Relaxed structures: Fm-3m NaF(100) on P63/mmc WS2(0001)

5 cells of NaF(100) on 6 of WS2(0001), with [011] along [11-20]; the film is strained by +2.4% and −1.5% in the plane and +0.1% along its normal. The learned potential PET-MAD placed the film on the substrate, for up to three pairs of terminations. DFT then relaxed up to 6 Å on each side of the interface, with the rest of the substrate held and the rest of the film rigid, and the same atoms of each slab alone.

The interface (40 F, 40 Na, 48 S and 24 W atoms), relaxed in r2SCAN+rVV10:
152
Lattice="3.1674 0 0 0 16.4583 0 0 0 53.76" pbc="T T F"
S 1.585 0.913 6.549
S 0.001 3.656 6.549
S 1.585 6.399 6.549
S 0.001 9.143 6.549
S 1.585 11.886 6.549
S 0.001 14.629 6.549
W 3.167 1.827 8.111
W 1.583 4.57 8.111
W 3.167 7.314 8.111
W 1.583 10.056 8.111
W 3.167 12.8 8.111
W 1.583 15.543 8.111
S 1.584 0.914 9.673
S 0 3.657 9.673
S 1.584 6.4 9.673
S 0 9.143 9.673
S 1.584 11.886 9.673
S 0 14.63 9.673
S 0 1.829 12.726
S 1.584 4.572 12.726
S 0 7.315 12.726
S 1.584 10.058 12.726
S 0 12.801 12.726
S 1.584 15.544 12.726
W 1.584 0.914 14.288
W 0 3.657 14.288
W 1.584 6.401 14.288
W 0 9.143 14.288
W 1.584 11.887 14.288
W 0 14.63 14.288
S 0 1.829 15.849
S 1.584 4.572 15.849
S 0 7.315 15.849
S 1.584 10.058 15.849
S 0 12.801 15.849
S 1.584 15.544 15.849
S 1.584 0.914 18.935
S 0 3.657 18.935
S 1.584 6.401 18.935
S 0 9.143 18.935
S 1.584 11.887 18.935
S 0 14.63 18.935
W 0 1.829 20.497
W 1.584 4.572 20.497
W 0 7.315 20.497
W 1.584 10.058 20.497
W 0 12.801 20.497
W 1.584 15.544 20.497
S 1.584 0.914 22.059
S 0 3.657 22.059
S 1.584 6.401 22.059
S 0 9.143 22.059
S 1.584 11.887 22.059
S 0 14.63 22.059
S 0.002 7.297 25.12
S 1.585 10.048 25.09
S 0.002 12.807 25.09
S 1.584 15.555 25.126
S 0.001 1.829 25.151
S 1.585 4.559 25.151
W 1.586 11.881 26.645
W 1.585 0.908 26.71
W 0.001 3.652 26.719
W 1.585 6.402 26.695
W 0.001 9.143 26.66
W 0.001 14.62 26.674
S 0.002 7.337 28.246
S 1.585 10.06 28.219
S 0.003 12.78 28.215
S 1.584 15.517 28.249
S 0.001 1.82 28.278
S 1.585 4.581 28.272
Na 1.48 1.55 31.225
F 3.061 3.196 31.223
F 3.057 6.465 31.244
Na 1.477 8.117 31.236
F 3.065 9.767 31.203
Na 1.478 11.418 31.242
F 3.065 16.363 31.202
Na 1.475 4.83 31.27
F 3.058 13.073 31.256
Na 1.478 14.718 31.255
F 1.476 1.545 33.501
Na 3.06 3.188 33.515
F 1.476 4.833 33.525
Na 3.06 6.481 33.523
F 1.476 8.129 33.506
Na 3.059 9.773 33.507
F 1.475 11.416 33.508
Na 3.058 13.067 33.524
F 1.475 14.719 33.515
Na 3.059 16.363 33.507
Na 1.475 1.547 35.796
F 3.059 3.19 35.794
Na 1.475 4.837 35.803
F 3.059 6.486 35.796
Na 1.474 8.131 35.797
F 3.058 9.776 35.79
Na 1.474 11.42 35.797
F 3.058 13.068 35.795
Na 1.474 14.716 35.799
F 3.058 16.361 35.791
F 1.476 1.547 38.081
Na 3.059 3.193 38.081
F 1.476 4.839 38.081
Na 3.059 6.484 38.081
F 1.476 8.13 38.081
Na 3.059 9.776 38.081
F 1.476 11.422 38.081
Na 3.059 13.068 38.081
F 1.476 14.714 38.081
Na 3.059 16.36 38.081
Na 1.476 1.547 40.355
F 3.059 3.193 40.355
Na 1.476 4.839 40.355
F 3.059 6.484 40.355
Na 1.476 8.13 40.355
F 3.059 9.776 40.355
Na 1.476 11.422 40.355
F 3.059 13.068 40.355
Na 1.476 14.714 40.355
F 3.059 16.36 40.355
F 1.476 1.547 42.63
Na 3.059 3.193 42.63
F 1.476 4.839 42.63
Na 3.059 6.484 42.63
F 1.476 8.13 42.63
Na 3.059 9.776 42.63
F 1.476 11.422 42.63
Na 3.059 13.068 42.63
F 1.476 14.714 42.63
Na 3.059 16.36 42.63
Na 1.482 1.55 44.92
F 3.067 3.196 44.915
Na 1.482 4.841 44.92
F 3.067 6.487 44.915
Na 1.482 8.133 44.92
F 3.067 9.779 44.915
Na 1.482 11.425 44.92
F 3.067 13.071 44.915
Na 1.482 14.716 44.92
F 3.067 16.363 44.915
F 1.478 1.545 47.226
Na 3.06 3.19 47.191
F 1.478 4.837 47.226
Na 3.06 6.482 47.191
F 1.478 8.128 47.226
Na 3.06 9.773 47.191
F 1.478 11.42 47.226
Na 3.06 13.065 47.191
F 1.478 14.712 47.226
Na 3.06 16.357 47.191

The strained slab of Fm-3m NaF(100) alone (40 F and 40 Na atoms), relaxed in r2SCAN+rVV10:
80
Lattice="3.1674 0 0 0 16.4583 0 0 0 30.24" pbc="T T F"
Na 1.476 1.545 7.138
F 3.06 3.191 7.122
Na 1.476 4.836 7.139
F 3.061 6.483 7.122
Na 1.477 8.128 7.139
F 3.062 9.774 7.122
Na 1.478 11.42 7.138
F 3.062 13.066 7.121
Na 1.478 14.711 7.138
F 3.061 16.357 7.122
F 1.478 1.547 9.419
Na 3.062 3.192 9.416
F 1.478 4.838 9.419
Na 3.062 6.484 9.416
F 1.477 8.13 9.419
Na 3.061 9.775 9.414
F 1.478 11.421 9.418
Na 3.06 13.066 9.416
F 1.478 14.713 9.419
Na 3.06 16.359 9.415
Na 1.475 1.548 11.705
F 3.059 3.194 11.705
Na 1.474 4.84 11.705
F 3.06 6.486 11.705
Na 1.474 8.132 11.705
F 3.06 9.777 11.704
Na 1.476 11.423 11.704
F 3.061 13.069 11.704
Na 1.476 14.715 11.704
F 3.061 16.361 11.704
F 1.477 1.549 13.99
Na 3.061 3.195 13.99
F 1.477 4.841 13.99
Na 3.061 6.487 13.99
F 1.477 8.133 13.99
Na 3.061 9.779 13.99
F 1.477 11.424 13.99
Na 3.061 13.07 13.99
F 1.477 14.716 13.99
Na 3.061 16.362 13.99
Na 1.477 1.549 16.265
F 3.061 3.195 16.265
Na 1.477 4.841 16.265
F 3.061 6.487 16.265
Na 1.477 8.133 16.265
F 3.061 9.779 16.265
Na 1.477 11.424 16.265
F 3.061 13.07 16.265
Na 1.477 14.716 16.265
F 3.061 16.362 16.265
F 1.477 1.549 18.539
Na 3.061 3.195 18.539
F 1.477 4.841 18.539
Na 3.061 6.487 18.539
F 1.477 8.133 18.539
Na 3.061 9.779 18.539
F 1.477 11.424 18.539
Na 3.061 13.07 18.539
F 1.477 14.716 18.539
Na 3.061 16.362 18.539
Na 1.483 1.552 20.829
F 3.068 3.198 20.824
Na 1.483 4.844 20.829
F 3.068 6.49 20.824
Na 1.483 8.135 20.829
F 3.068 9.782 20.824
Na 1.483 11.427 20.829
F 3.068 13.073 20.824
Na 1.483 14.719 20.829
F 3.068 16.365 20.824
F 1.479 1.547 23.135
Na 3.062 3.192 23.1
F 1.479 4.839 23.135
Na 3.062 6.484 23.1
F 1.479 8.131 23.135
Na 3.062 9.776 23.1
F 1.479 11.422 23.135
Na 3.062 13.067 23.1
F 1.479 14.714 23.135
Na 3.062 16.359 23.1
